Relaxed structures from a DFT study of OH adsorbed on Ir(111) precovered with 1.9 (EtCp) per nm²

They can include metastable forms and reference structures, such as a clean host or a free molecule. Learned potentials proposed many of the starting structures, and made any amorphous part.

A slab (C21H28Ir150O), relaxed in rev-vdW-DF2 with the first 100 atoms held:
200
Lattice="13.643 0 0 -6.8215 11.8152 0 0 0 30" pbc="T T F"
Ir 1.364 0.788 6
Ir 4.093 0.788 6
Ir 6.821 0.788 6
Ir 9.55 0.788 6
Ir 12.279 0.788 6
Ir 0 3.151 6
Ir 2.729 3.151 6
Ir 5.457 3.151 6
Ir 8.186 3.151 6
Ir 10.914 3.151 6
Ir -1.364 5.514 6
Ir 1.364 5.514 6
Ir 4.093 5.514 6
Ir 6.822 5.514 6
Ir 9.55 5.514 6
Ir -2.729 7.877 6
Ir 0 7.877 6
Ir 2.729 7.877 6
Ir 5.457 7.877 6
Ir 8.186 7.877 6
Ir -4.093 10.24 6
Ir -1.364 10.24 6
Ir 1.364 10.24 6
Ir 4.093 10.24 6
Ir 6.822 10.24 6
Ir 0 0 8.228
Ir 2.729 0 8.228
Ir 5.457 0 8.228
Ir 8.186 0 8.228
Ir 10.914 0 8.228
Ir -1.364 2.363 8.228
Ir 1.364 2.363 8.228
Ir 4.093 2.363 8.228
Ir 6.822 2.363 8.228
Ir 9.55 2.363 8.228
Ir -2.729 4.726 8.228
Ir 0 4.726 8.228
Ir 2.729 4.726 8.228
Ir 5.457 4.726 8.228
Ir 8.186 4.726 8.228
Ir -4.093 7.089 8.228
Ir -1.364 7.089 8.228
Ir 1.364 7.089 8.228
Ir 4.093 7.089 8.228
Ir 6.821 7.089 8.228
Ir -5.457 9.452 8.228
Ir -2.729 9.452 8.228
Ir 0 9.452 8.228
Ir 2.729 9.452 8.228
Ir 5.457 9.452 8.228
Ir 0 1.575 10.456
Ir 2.729 1.575 10.456
Ir 5.457 1.575 10.456
Ir 8.186 1.575 10.456
Ir 10.914 1.575 10.456
Ir -1.364 3.938 10.456
Ir 1.364 3.938 10.456
Ir 4.093 3.938 10.456
Ir 6.822 3.938 10.456
Ir 9.55 3.938 10.456
Ir -2.729 6.301 10.456
Ir 0 6.301 10.456
Ir 2.729 6.301 10.456
Ir 5.457 6.301 10.456
Ir 8.186 6.301 10.456
Ir -4.093 8.665 10.456
Ir -1.364 8.665 10.456
Ir 1.364 8.665 10.456
Ir 4.093 8.665 10.456
Ir 6.821 8.665 10.456
Ir -5.457 11.027 10.456
Ir -2.729 11.027 10.456
Ir 0 11.027 10.456
Ir 2.729 11.027 10.456
Ir 5.457 11.027 10.456
Ir 1.364 0.788 12.684
Ir 4.093 0.788 12.684
Ir 6.821 0.788 12.684
Ir 9.55 0.788 12.684
Ir 12.279 0.788 12.684
Ir 0 3.151 12.684
Ir 2.729 3.151 12.684
Ir 5.457 3.151 12.684
Ir 8.186 3.151 12.684
Ir 10.914 3.151 12.684
Ir -1.364 5.514 12.684
Ir 1.364 5.514 12.684
Ir 4.093 5.514 12.684
Ir 6.822 5.514 12.684
Ir 9.55 5.514 12.684
Ir -2.729 7.877 12.684
Ir 0 7.877 12.684
Ir 2.729 7.877 12.684
Ir 5.457 7.877 12.684
Ir 8.186 7.877 12.684
Ir -4.093 10.24 12.684
Ir -1.364 10.24 12.684
Ir 1.364 10.24 12.684
Ir 4.093 10.24 12.684
Ir 6.822 10.24 12.684
Ir 0.001 0.012 14.904
Ir 8.185 0.022 14.927
Ir 10.922 0.009 14.895
Ir 9.551 2.349 14.93
Ir -1.363 2.36 14.912
Ir 1.34 2.35 14.919
Ir 4.089 2.365 14.883
Ir 6.829 2.357 14.913
Ir -2.722 4.722 14.896
Ir -0.006 4.721 14.901
Ir 2.728 4.737 14.899
Ir 5.457 4.749 14.909
Ir 8.189 4.728 14.889
Ir -4.09 7.099 14.902
Ir -1.36 7.113 14.921
Ir 1.368 7.086 14.896
Ir 4.096 7.093 14.912
Ir 6.808 7.084 14.898
Ir -5.454 9.449 14.905
Ir -0.009 9.443 14.898
Ir 5.447 9.447 14.911
Ir -2.724 9.454 14.913
Ir 2.741 9.45 14.907
Ir -4.083 11.813 14.9
Ir -1.375 11.802 14.899
Ir 9.524 3.974 17.049
Ir 1.349 8.671 17.047
Ir 6.847 8.674 17.046
Ir -5.471 11.034 17.045
Ir 0.014 11.023 17.041
Ir 5.465 11.018 17.045
Ir 2.743 1.585 17.065
Ir 5.434 1.595 17.061
Ir 4.096 3.908 17.05
Ir 6.83 3.946 17.067
Ir -1.355 3.962 17.147
Ir 1.385 3.952 17.059
Ir -2.737 6.276 17.056
Ir 0.013 6.298 17.068
Ir 8.19 6.287 17.07
Ir 2.723 11.016 17.055
Ir 8.166 1.56 17.163
Ir 10.909 1.57 17.215
Ir 2.717 6.284 17.155
Ir -4.109 8.639 17.159
Ir 0.033 1.585 17.334
Ir 5.473 6.269 17.322
Ir -1.345 8.636 17.327
Ir 4.084 8.69 17.262
Ir -2.738 11.055 17.252
O 8.181 1.5 19.181
C 11.036 2.482 19.227
C -1.402 3.361 19.189
C 3.222 6.608 19.198
C -3.577 8.949 19.197
C 11.444 1.108 19.287
C 12.932 1.078 19.342
C 5.552 7.134 19.337
C 3.393 8.093 19.257
C 4.794 8.415 19.305
C -1.264 9.549 19.331
C -3.449 10.436 19.251
C -2.061 10.805 19.3
C -0.222 2.436 19.357
C 4.612 6.041 19.351
C -2.168 8.424 19.351
H 7.25 1.612 19.452
H 0.007 6.502 19.531
H 2.546 1.588 19.553
H 10.054 2.817 19.571
H 1.39 3.82 19.649
H 4.256 3.939 19.599
H 6.794 4.169 19.558
H 2.608 8.745 19.646
H -4.257 11.064 19.629
H 10.823 0.314 19.703
H -2.503 6.334 19.701
H 5.203 9.329 19.737
H -1.685 11.731 19.739
H 13.463 0.237 19.791
H -1.416 4.247 19.834
H 2.45 6.174 19.849
H 6.549 7.08 19.778
H -4.337 8.493 19.846
H -0.265 9.534 19.77
C 4.774 4.761 20.137
C 0.954 2.937 20.163
C -1.962 7.176 20.179
C 2.05 1.932 20.483
C 6.196 4.341 20.475
C -0.519 6.783 20.466
H 0.044 7.607 20.932
H 1.654 1.05 21.01
H 2.822 2.389 21.12
H 0.529 3.325 21.111
H 6.196 3.404 21.053
H 4.202 4.906 21.076
H 6.72 5.105 21.07
H -0.478 5.922 21.149
H -2.486 7.36 21.138

A slab (C21H28Ir150O), relaxed in rev-vdW-DF2 with the first 100 atoms held:
200
Lattice="13.643 0 0 -6.8215 11.8152 0 0 0 30" pbc="T T F"
Ir 1.364 0.788 6
Ir 4.093 0.788 6
Ir 6.821 0.788 6
Ir 9.55 0.788 6
Ir 12.279 0.788 6
Ir 0 3.151 6
Ir 2.729 3.151 6
Ir 5.457 3.151 6
Ir 8.186 3.151 6
Ir 10.914 3.151 6
Ir -1.364 5.514 6
Ir 1.364 5.514 6
Ir 4.093 5.514 6
Ir 6.822 5.514 6
Ir 9.55 5.514 6
Ir -2.729 7.877 6
Ir 0 7.877 6
Ir 2.729 7.877 6
Ir 5.457 7.877 6
Ir 8.186 7.877 6
Ir -4.093 10.24 6
Ir -1.364 10.24 6
Ir 1.364 10.24 6
Ir 4.093 10.24 6
Ir 6.822 10.24 6
Ir 0 0 8.228
Ir 2.729 0 8.228
Ir 5.457 0 8.228
Ir 8.186 0 8.228
Ir 10.914 0 8.228
Ir -1.364 2.363 8.228
Ir 1.364 2.363 8.228
Ir 4.093 2.363 8.228
Ir 6.822 2.363 8.228
Ir 9.55 2.363 8.228
Ir -2.729 4.726 8.228
Ir 0 4.726 8.228
Ir 2.729 4.726 8.228
Ir 5.457 4.726 8.228
Ir 8.186 4.726 8.228
Ir -4.093 7.089 8.228
Ir -1.364 7.089 8.228
Ir 1.364 7.089 8.228
Ir 4.093 7.089 8.228
Ir 6.821 7.089 8.228
Ir -5.457 9.452 8.228
Ir -2.729 9.452 8.228
Ir 0 9.452 8.228
Ir 2.729 9.452 8.228
Ir 5.457 9.452 8.228
Ir 0 1.575 10.456
Ir 2.729 1.575 10.456
Ir 5.457 1.575 10.456
Ir 8.186 1.575 10.456
Ir 10.914 1.575 10.456
Ir -1.364 3.938 10.456
Ir 1.364 3.938 10.456
Ir 4.093 3.938 10.456
Ir 6.822 3.938 10.456
Ir 9.55 3.938 10.456
Ir -2.729 6.301 10.456
Ir 0 6.301 10.456
Ir 2.729 6.301 10.456
Ir 5.457 6.301 10.456
Ir 8.186 6.301 10.456
Ir -4.093 8.665 10.456
Ir -1.364 8.665 10.456
Ir 1.364 8.665 10.456
Ir 4.093 8.665 10.456
Ir 6.821 8.665 10.456
Ir -5.457 11.027 10.456
Ir -2.729 11.027 10.456
Ir 0 11.027 10.456
Ir 2.729 11.027 10.456
Ir 5.457 11.027 10.456
Ir 1.364 0.788 12.684
Ir 4.093 0.788 12.684
Ir 6.821 0.788 12.684
Ir 9.55 0.788 12.684
Ir 12.279 0.788 12.684
Ir 0 3.151 12.684
Ir 2.729 3.151 12.684
Ir 5.457 3.151 12.684
Ir 8.186 3.151 12.684
Ir 10.914 3.151 12.684
Ir -1.364 5.514 12.684
Ir 1.364 5.514 12.684
Ir 4.093 5.514 12.684
Ir 6.822 5.514 12.684
Ir 9.55 5.514 12.684
Ir -2.729 7.877 12.684
Ir 0 7.877 12.684
Ir 2.729 7.877 12.684
Ir 5.457 7.877 12.684
Ir 8.186 7.877 12.684
Ir -4.093 10.24 12.684
Ir -1.364 10.24 12.684
Ir 1.364 10.24 12.684
Ir 4.093 10.24 12.684
Ir 6.822 10.24 12.684
Ir 8.183 0.002 14.909
Ir -1.363 2.361 14.891
Ir 1.364 2.377 14.905
Ir 4.092 2.37 14.903
Ir 6.832 2.352 14.9
Ir 9.539 2.375 14.937
Ir 0.017 4.721 14.9
Ir 2.727 4.73 14.91
Ir 5.449 4.726 14.898
Ir 8.202 4.716 14.924
Ir 10.907 4.723 14.912
Ir -4.096 7.102 14.897
Ir -1.36 7.092 14.886
Ir 1.38 7.085 14.909
Ir 4.079 7.088 14.908
Ir 6.817 7.1 14.899
Ir -2.74 9.445 14.906
Ir 5.472 9.439 14.917
Ir 8.184 9.45 14.917
Ir -0.001 9.475 14.916
Ir 2.728 9.46 14.901
Ir -6.814 11.807 14.901
Ir -4.101 11.811 14.904
Ir -1.356 11.808 14.905
Ir 4.082 11.812 14.896
Ir 5.43 1.588 17.044
Ir -0.034 6.314 17.043
Ir 8.173 6.286 17.037
Ir -2.723 11.037 17.049
Ir -0.017 1.575 17.071
Ir 2.732 1.553 17.054
Ir 10.959 1.584 17.051
Ir -1.367 3.932 17.065
Ir 6.804 3.952 17.055
Ir -2.701 6.313 17.062
Ir 5.467 6.305 17.051
Ir -1.365 8.643 17.07
Ir 1.363 8.652 17.054
Ir 4.083 8.672 17.07
Ir 2.747 11.011 17.146
Ir 5.434 11.047 17.053
Ir 8.18 1.585 17.228
Ir 4.117 3.925 17.159
Ir 9.541 3.956 17.173
Ir -5.456 11.061 17.181
Ir 1.343 3.922 17.265
Ir 2.733 6.329 17.273
Ir -4.067 8.658 17.261
Ir 6.795 8.668 17.282
Ir -0.021 11.008 17.28
C 8.903 0.964 19.231
O 9.523 3.996 19.189
C 3.619 4.215 19.213
C -5.432 10.458 19.24
C 2.26 11.289 19.205
C 6.735 0.028 19.313
C 7.51 1.301 19.293
C 2.225 3.652 19.256
C 1.256 4.714 19.306
C 3.405 5.704 19.262
C 1.999 6.006 19.309
C -4.696 8.152 19.298
C 7.459 8.159 19.311
C -4.252 9.519 19.251
C 7.023 9.53 19.283
C 0.854 10.755 19.267
H 10.317 4.502 19.445
H 0.054 1.194 19.545
H 9.682 1.643 19.587
H 7.133 2.226 19.729
H 2.044 2.656 19.663
H 0.263 4.622 19.747
H 4.174 6.363 19.673
H -4.124 7.329 19.727
H 6.891 7.337 19.748
H 0.651 9.767 19.687
H -3.296 9.851 19.663
H 6.069 9.856 19.7
H 1.575 6.907 19.754
H -1.08 11.781 19.761
H 4.718 2.551 19.996
H 5.61 4.079 20.007
H 3.368 9.622 19.989
H 4.249 11.154 19.97
H 2.39 0.33 20.089
C 4.618 3.632 20.201
C 3.265 10.705 20.186
C -5.335 11.547 20.308
C 0.283 0.648 20.482
H 13.018 0.092 20.76
H 0.47 1.391 21.273
H -5.138 11.037 21.275
C 4.211 3.855 21.663
C 2.883 10.952 21.651
H 9.627 0.214 21.865
H 3.239 3.388 21.884
H 4.126 4.928 21.896
H 1.914 10.49 21.897
H 4.956 3.421 22.346
H 3.638 10.527 22.329

A slab (C21H28Ir150O), relaxed in rev-vdW-DF2 with the first 100 atoms held:
200
Lattice="13.643 0 0 -6.8215 11.8152 0 0 0 30" pbc="T T F"
Ir 1.364 0.788 6
Ir 4.093 0.788 6
Ir 6.821 0.788 6
Ir 9.55 0.788 6
Ir 12.279 0.788 6
Ir 0 3.151 6
Ir 2.729 3.151 6
Ir 5.457 3.151 6
Ir 8.186 3.151 6
Ir 10.914 3.151 6
Ir -1.364 5.514 6
Ir 1.364 5.514 6
Ir 4.093 5.514 6
Ir 6.822 5.514 6
Ir 9.55 5.514 6
Ir -2.729 7.877 6
Ir 0 7.877 6
Ir 2.729 7.877 6
Ir 5.457 7.877 6
Ir 8.186 7.877 6
Ir -4.093 10.24 6
Ir -1.364 10.24 6
Ir 1.364 10.24 6
Ir 4.093 10.24 6
Ir 6.822 10.24 6
Ir 0 0 8.228
Ir 2.729 0 8.228
Ir 5.457 0 8.228
Ir 8.186 0 8.228
Ir 10.914 0 8.228
Ir -1.364 2.363 8.228
Ir 1.364 2.363 8.228
Ir 4.093 2.363 8.228
Ir 6.822 2.363 8.228
Ir 9.55 2.363 8.228
Ir -2.729 4.726 8.228
Ir 0 4.726 8.228
Ir 2.729 4.726 8.228
Ir 5.457 4.726 8.228
Ir 8.186 4.726 8.228
Ir -4.093 7.089 8.228
Ir -1.364 7.089 8.228
Ir 1.364 7.089 8.228
Ir 4.093 7.089 8.228
Ir 6.821 7.089 8.228
Ir -5.457 9.452 8.228
Ir -2.729 9.452 8.228
Ir 0 9.452 8.228
Ir 2.729 9.452 8.228
Ir 5.457 9.452 8.228
Ir 0 1.575 10.456
Ir 2.729 1.575 10.456
Ir 5.457 1.575 10.456
Ir 8.186 1.575 10.456
Ir 10.914 1.575 10.456
Ir -1.364 3.938 10.456
Ir 1.364 3.938 10.456
Ir 4.093 3.938 10.456
Ir 6.822 3.938 10.456
Ir 9.55 3.938 10.456
Ir -2.729 6.301 10.456
Ir 0 6.301 10.456
Ir 2.729 6.301 10.456
Ir 5.457 6.301 10.456
Ir 8.186 6.301 10.456
Ir -4.093 8.665 10.456
Ir -1.364 8.665 10.456
Ir 1.364 8.665 10.456
Ir 4.093 8.665 10.456
Ir 6.821 8.665 10.456
Ir -5.457 11.027 10.456
Ir -2.729 11.027 10.456
Ir 0 11.027 10.456
Ir 2.729 11.027 10.456
Ir 5.457 11.027 10.456
Ir 1.364 0.788 12.684
Ir 4.093 0.788 12.684
Ir 6.821 0.788 12.684
Ir 9.55 0.788 12.684
Ir 12.279 0.788 12.684
Ir 0 3.151 12.684
Ir 2.729 3.151 12.684
Ir 5.457 3.151 12.684
Ir 8.186 3.151 12.684
Ir 10.914 3.151 12.684
Ir -1.364 5.514 12.684
Ir 1.364 5.514 12.684
Ir 4.093 5.514 12.684
Ir 6.822 5.514 12.684
Ir 9.55 5.514 12.684
Ir -2.729 7.877 12.684
Ir 0 7.877 12.684
Ir 2.729 7.877 12.684
Ir 5.457 7.877 12.684
Ir 8.186 7.877 12.684
Ir -4.093 10.24 12.684
Ir -1.364 10.24 12.684
Ir 1.364 10.24 12.684
Ir 4.093 10.24 12.684
Ir 6.822 10.24 12.684
Ir 0 0.012 14.905
Ir 8.184 0.016 14.923
Ir 10.921 0.01 14.895
Ir 1.339 2.35 14.92
Ir 9.543 2.345 14.936
Ir 4.087 2.367 14.886
Ir 6.826 2.357 14.91
Ir 12.278 2.359 14.912
Ir -2.723 4.719 14.896
Ir -0.005 4.72 14.901
Ir 2.726 4.741 14.905
Ir 5.453 4.742 14.897
Ir 8.188 4.726 14.889
Ir -4.088 7.099 14.901
Ir -1.361 7.112 14.923
Ir 1.376 7.073 14.911
Ir 4.092 7.087 14.913
Ir 6.812 7.08 14.904
Ir -0.011 9.442 14.896
Ir 2.731 9.444 14.895
Ir 5.451 9.448 14.909
Ir -5.453 9.45 14.902
Ir -2.724 9.452 14.915
Ir -4.085 11.81 14.902
Ir -1.375 11.801 14.898
Ir 4.097 3.904 17.043
Ir 9.518 3.972 17.05
Ir 1.351 8.668 17.046
Ir -5.471 11.036 17.047
Ir 0.017 11.016 17.04
Ir 2.743 1.586 17.065
Ir 5.433 1.6 17.061
Ir 1.373 3.948 17.057
Ir 6.828 3.944 17.062
Ir -1.358 3.958 17.146
Ir -2.735 6.274 17.057
Ir 0.004 6.292 17.07
Ir 8.195 6.288 17.072
Ir 6.848 8.679 17.052
Ir 2.723 11.005 17.052
Ir 5.466 11.005 17.052
Ir 8.169 1.56 17.163
Ir 10.905 1.565 17.209
Ir -4.108 8.644 17.158
Ir 4.086 8.701 17.172
Ir -2.734 11.056 17.25
Ir 0.028 1.581 17.337
Ir 2.717 6.296 17.282
Ir 5.493 6.303 17.253
Ir -1.351 8.633 17.333
O 8.124 1.483 19.182
C 11.023 2.484 19.221
C -1.415 3.359 19.186
C 5.315 7.218 19.24
C 4.109 8.119 19.231
C -3.591 8.97 19.197
C 11.427 1.109 19.281
C 12.913 1.074 19.342
C 3.425 5.806 19.311
C 4.911 5.839 19.298
C 2.949 7.162 19.277
C -1.27 9.535 19.338
C -3.442 10.455 19.25
C -2.048 10.803 19.301
H 7.305 1.949 19.438
C -0.24 2.429 19.358
C -2.193 8.424 19.356
H 2.54 1.628 19.527
H 10.039 2.819 19.559
H -0.059 6.459 19.567
H 6.268 7.581 19.633
H 2.501 10.479 19.579
H -4.24 11.094 19.628
H 10.802 0.322 19.697
H 1.321 3.837 19.663
H 5.508 5.036 19.733
H -2.567 6.338 19.69
H 1.992 7.464 19.699
H -1.653 11.725 19.729
H 13.441 0.232 19.794
H -1.428 4.246 19.831
H 2.885 4.977 19.767
H -4.361 8.525 19.843
H -0.273 9.508 19.78
H 4.966 9.911 20.043
C 0.926 2.935 20.171
C -2.021 7.17 20.181
C 4.144 9.216 20.295
C 2.053 1.959 20.466
C -0.592 6.753 20.494
C 2.846 9.988 20.509
H 2.032 9.328 20.849
H 1.688 1.067 21
H -0.027 7.569 20.971
H 2.826 2.433 21.089
H 0.497 3.297 21.127
H -2.56 7.358 21.131
H -0.575 5.894 21.181
H 4.429 8.735 21.254
H 2.972 10.768 21.276

A slab (C21H28Ir150O), relaxed in rev-vdW-DF2 with the first 100 atoms held:
200
Lattice="13.643 0 0 -6.8215 11.8152 0 0 0 30" pbc="T T F"
Ir 1.364 0.788 6
Ir 4.093 0.788 6
Ir 6.821 0.788 6
Ir 9.55 0.788 6
Ir 12.279 0.788 6
Ir 0 3.151 6
Ir 2.729 3.151 6
Ir 5.457 3.151 6
Ir 8.186 3.151 6
Ir 10.914 3.151 6
Ir -1.364 5.514 6
Ir 1.364 5.514 6
Ir 4.093 5.514 6
Ir 6.822 5.514 6
Ir 9.55 5.514 6
Ir -2.729 7.877 6
Ir 0 7.877 6
Ir 2.729 7.877 6
Ir 5.457 7.877 6
Ir 8.186 7.877 6
Ir -4.093 10.24 6
Ir -1.364 10.24 6
Ir 1.364 10.24 6
Ir 4.093 10.24 6
Ir 6.822 10.24 6
Ir 0 0 8.228
Ir 2.729 0 8.228
Ir 5.457 0 8.228
Ir 8.186 0 8.228
Ir 10.914 0 8.228
Ir -1.364 2.363 8.228
Ir 1.364 2.363 8.228
Ir 4.093 2.363 8.228
Ir 6.822 2.363 8.228
Ir 9.55 2.363 8.228
Ir -2.729 4.726 8.228
Ir 0 4.726 8.228
Ir 2.729 4.726 8.228
Ir 5.457 4.726 8.228
Ir 8.186 4.726 8.228
Ir -4.093 7.089 8.228
Ir -1.364 7.089 8.228
Ir 1.364 7.089 8.228
Ir 4.093 7.089 8.228
Ir 6.821 7.089 8.228
Ir -5.457 9.452 8.228
Ir -2.729 9.452 8.228
Ir 0 9.452 8.228
Ir 2.729 9.452 8.228
Ir 5.457 9.452 8.228
Ir 0 1.575 10.456
Ir 2.729 1.575 10.456
Ir 5.457 1.575 10.456
Ir 8.186 1.575 10.456
Ir 10.914 1.575 10.456
Ir -1.364 3.938 10.456
Ir 1.364 3.938 10.456
Ir 4.093 3.938 10.456
Ir 6.822 3.938 10.456
Ir 9.55 3.938 10.456
Ir -2.729 6.301 10.456
Ir 0 6.301 10.456
Ir 2.729 6.301 10.456
Ir 5.457 6.301 10.456
Ir 8.186 6.301 10.456
Ir -4.093 8.665 10.456
Ir -1.364 8.665 10.456
Ir 1.364 8.665 10.456
Ir 4.093 8.665 10.456
Ir 6.821 8.665 10.456
Ir -5.457 11.027 10.456
Ir -2.729 11.027 10.456
Ir 0 11.027 10.456
Ir 2.729 11.027 10.456
Ir 5.457 11.027 10.456
Ir 1.364 0.788 12.684
Ir 4.093 0.788 12.684
Ir 6.821 0.788 12.684
Ir 9.55 0.788 12.684
Ir 12.279 0.788 12.684
Ir 0 3.151 12.684
Ir 2.729 3.151 12.684
Ir 5.457 3.151 12.684
Ir 8.186 3.151 12.684
Ir 10.914 3.151 12.684
Ir -1.364 5.514 12.684
Ir 1.364 5.514 12.684
Ir 4.093 5.514 12.684
Ir 6.822 5.514 12.684
Ir 9.55 5.514 12.684
Ir -2.729 7.877 12.684
Ir 0 7.877 12.684
Ir 2.729 7.877 12.684
Ir 5.457 7.877 12.684
Ir 8.186 7.877 12.684
Ir -4.093 10.24 12.684
Ir -1.364 10.24 12.684
Ir 1.364 10.24 12.684
Ir 4.093 10.24 12.684
Ir 6.822 10.24 12.684
Ir 0.001 0.011 14.906
Ir 8.187 0.023 14.927
Ir 10.919 0.009 14.899
Ir 1.347 2.349 14.915
Ir 9.55 2.345 14.934
Ir 4.088 2.368 14.885
Ir 6.829 2.357 14.913
Ir 12.278 2.359 14.906
Ir -2.721 4.722 14.901
Ir -0.003 4.72 14.9
Ir 2.721 4.742 14.917
Ir 5.451 4.736 14.895
Ir 8.189 4.726 14.891
Ir -4.092 7.107 14.905
Ir -1.364 7.105 14.908
Ir 1.375 7.08 14.903
Ir 4.087 7.092 14.909
Ir 6.816 7.087 14.895
Ir -5.447 9.438 14.917
Ir -0.007 9.438 14.908
Ir 2.74 9.444 14.903
Ir -2.728 9.45 14.914
Ir 5.442 9.451 14.918
Ir -4.092 11.807 14.895
Ir -1.37 11.807 14.898
Ir 9.519 3.976 17.05
Ir -2.733 6.272 17.047
Ir 1.352 8.675 17.044
Ir -5.464 11.032 17.046
Ir 0.018 11.027 17.049
Ir 2.745 1.575 17.064
Ir 5.435 1.587 17.072
Ir 1.377 3.944 17.062
Ir 4.1 3.902 17.053
Ir 6.82 3.949 17.068
Ir -1.361 3.967 17.148
Ir 0.001 6.288 17.06
Ir 8.172 6.286 17.069
Ir 6.837 8.67 17.055
Ir 2.725 11.017 17.056
Ir 5.457 11.011 17.05
Ir 8.167 1.561 17.169
Ir 10.907 1.572 17.223
Ir 5.482 6.282 17.15
Ir -2.728 11.066 17.166
Ir 0.024 1.571 17.278
Ir 2.713 6.278 17.276
Ir -4.12 8.663 17.284
Ir -1.338 8.659 17.261
Ir 4.1 8.684 17.277
O 8.192 1.535 19.186
C 11.075 2.492 19.229
C -1.369 3.395 19.207
C 5.002 6.564 19.212
C -1.525 9.57 19.244
C -2.713 10.496 19.23
C 11.486 1.118 19.289
C 12.975 1.089 19.309
C -0.2 2.449 19.267
C 3.608 5.998 19.262
C 2.638 7.06 19.316
C 4.785 8.053 19.261
C -3.446 8.192 19.314
C -1.956 8.2 19.301
C 3.379 8.354 19.315
C -3.893 9.56 19.279
H 2.801 1.26 19.515
H 7.263 1.653 19.46
H 10.096 2.823 19.587
H -0.571 9.918 19.649
H 10.875 0.324 19.72
H 0.756 2.77 19.69
H 3.431 4.998 19.664
H -1.377 7.391 19.746
H 5.558 8.71 19.667
H -4.849 9.883 19.693
H -0.116 0.26 19.753
H 1.649 6.967 19.767
H -4.011 7.371 19.758
H 2.956 9.255 19.762
H 6.129 4.907 19.989
H -2.249 5.181 19.999
H -0.478 5.174 20.01
H 7 6.437 19.988
H 5.092 0.382 20.081
C -1.368 4.547 20.201
C 6.013 5.985 20.192
C -2.629 11.591 20.293
C 2.986 0.691 20.448
H 2.068 0.13 20.683
H 3.154 1.417 21.258
H -2.441 11.086 21.264
C -1.382 4.072 21.66
C 5.615 6.213 21.657
H -0.498 3.459 21.89
H 11.367 3.465 21.871
H 4.648 5.741 21.887
H 5.525 7.286 21.887
H 6.367 5.785 22.335
H -1.386 4.929 22.35
